Relaxed structures from a DFT study of Ag at the Σ9 (114)[1-10] symmetric tilt grain boundary in bcc Mo

They can include metastable forms and reference structures, such as a clean host or a free molecule. Learned potentials proposed many of the starting structures, and made any amorphous part.

A slab (Mo144), relaxed in r2SCAN with the first 20 atoms held:
144
Lattice="8.9117 0 0 0 9.4523 0 0 0 38.85" pbc="T T F"
Mo 3.34 0.533 18.124
Mo 7.796 0.533 18.124
Mo 1.112 5.259 18.124
Mo 5.568 5.259 18.124
Mo 3.34 3.082 18.81
Mo 7.796 3.082 18.81
Mo 1.112 7.808 18.81
Mo 5.568 7.808 18.81
Mo 1.112 3.729 20.151
Mo 5.568 3.729 20.151
Mo 3.34 8.455 20.151
Mo 7.796 8.455 20.151
Mo 1.112 1.107 20.379
Mo 5.568 1.107 20.379
Mo 3.34 5.833 20.379
Mo 7.796 5.833 20.379
Mo 3.34 3.213 21.536
Mo 7.796 3.213 21.536
Mo 1.112 7.939 21.536
Mo 5.568 7.939 21.536
Mo 1.11 1.041 6.497
Mo 5.565 1.041 6.497
Mo 3.337 5.768 6.497
Mo 7.792 5.768 6.497
Mo 1.107 3.501 7.137
Mo 5.563 3.501 7.137
Mo 3.335 8.226 7.136
Mo 7.791 8.226 7.136
Mo 3.335 1.488 7.76
Mo 7.791 1.488 7.759
Mo 1.107 6.214 7.759
Mo 5.563 6.214 7.759
Mo 3.337 4.129 8.454
Mo 7.793 4.128 8.454
Mo 1.109 8.855 8.454
Mo 5.565 8.855 8.454
Mo 1.109 2.068 9.287
Mo 5.565 2.068 9.287
Mo 3.337 6.794 9.287
Mo 7.792 6.794 9.287
Mo 1.108 4.676 10.006
Mo 5.564 4.676 10.006
Mo 3.336 9.402 10.006
Mo 7.792 9.402 10.005
Mo 1.109 7.289 10.75
Mo 5.565 7.289 10.75
Mo 3.337 2.563 10.75
Mo 7.793 2.563 10.75
Mo 1.109 0.449 11.474
Mo 5.565 0.449 11.474
Mo 3.337 5.175 11.474
Mo 7.793 5.175 11.474
Mo 1.11 3.083 12.248
Mo 5.566 3.083 12.248
Mo 3.338 7.81 12.248
Mo 7.793 7.81 12.248
Mo 3.337 0.985 12.961
Mo 7.793 0.985 12.961
Mo 1.109 5.712 12.961
Mo 5.565 5.712 12.961
Mo 3.338 3.624 13.724
Mo 7.794 3.624 13.724
Mo 1.11 8.35 13.724
Mo 5.566 8.35 13.724
Mo 1.11 1.513 14.448
Mo 5.566 1.513 14.448
Mo 3.338 6.239 14.448
Mo 7.794 6.239 14.448
Mo 1.111 4.138 15.204
Mo 5.567 4.138 15.204
Mo 3.339 8.864 15.204
Mo 7.795 8.864 15.204
Mo 3.34 2.017 15.926
Mo 7.796 2.017 15.926
Mo 1.112 6.743 15.926
Mo 5.568 6.743 15.926
Mo 3.341 4.674 16.703
Mo 7.796 4.674 16.703
Mo 1.113 9.4 16.703
Mo 5.568 9.4 16.703
Mo 1.113 2.555 17.424
Mo 5.569 2.555 17.424
Mo 3.341 7.281 17.424
Mo 7.797 7.281 17.424
Mo 3.34 0.647 22.167
Mo 7.796 0.647 22.167
Mo 1.112 5.373 22.167
Mo 5.568 5.373 22.167
Mo 1.113 2.683 22.931
Mo 5.569 2.683 22.931
Mo 3.341 7.409 22.931
Mo 7.797 7.409 22.931
Mo 1.113 0.082 23.63
Mo 5.569 0.082 23.63
Mo 3.341 4.808 23.63
Mo 7.797 4.808 23.63
Mo 3.34 2.153 24.423
Mo 7.795 2.153 24.423
Mo 1.112 6.879 24.423
Mo 5.568 6.879 24.423
Mo 1.112 4.276 25.135
Mo 5.568 4.276 25.135
Mo 3.34 9.002 25.135
Mo 7.796 9.002 25.135
Mo 1.111 1.644 25.884
Mo 5.567 1.644 25.884
Mo 3.34 6.37 25.884
Mo 7.795 6.37 25.884
Mo 3.34 3.754 26.596
Mo 7.796 3.754 26.596
Mo 1.112 8.48 26.596
Mo 5.568 8.48 26.596
Mo 3.339 1.111 27.387
Mo 7.795 1.111 27.387
Mo 1.111 5.837 27.387
Mo 5.567 5.837 27.387
Mo 1.111 3.226 28.104
Mo 5.567 3.226 28.104
Mo 3.339 7.953 28.104
Mo 7.795 7.953 28.104
Mo 1.11 0.614 28.847
Mo 5.566 0.614 28.847
Mo 3.338 5.34 28.847
Mo 7.794 5.34 28.847
Mo 3.34 2.732 29.561
Mo 7.795 2.732 29.561
Mo 1.111 7.458 29.561
Mo 5.567 7.458 29.561
Mo 3.339 0.066 30.401
Mo 7.795 0.066 30.401
Mo 1.111 4.792 30.401
Mo 5.567 4.792 30.401
Mo 1.111 2.151 31.093
Mo 5.567 2.151 31.093
Mo 3.339 6.877 31.093
Mo 7.795 6.877 31.093
Mo 3.338 4.168 31.712
Mo 7.794 4.168 31.712
Mo 1.11 8.895 31.712
Mo 5.566 8.895 31.712
Mo 3.339 1.71 32.356
Mo 7.795 1.71 32.356
Mo 1.111 6.436 32.356
Mo 5.567 6.436 32.356
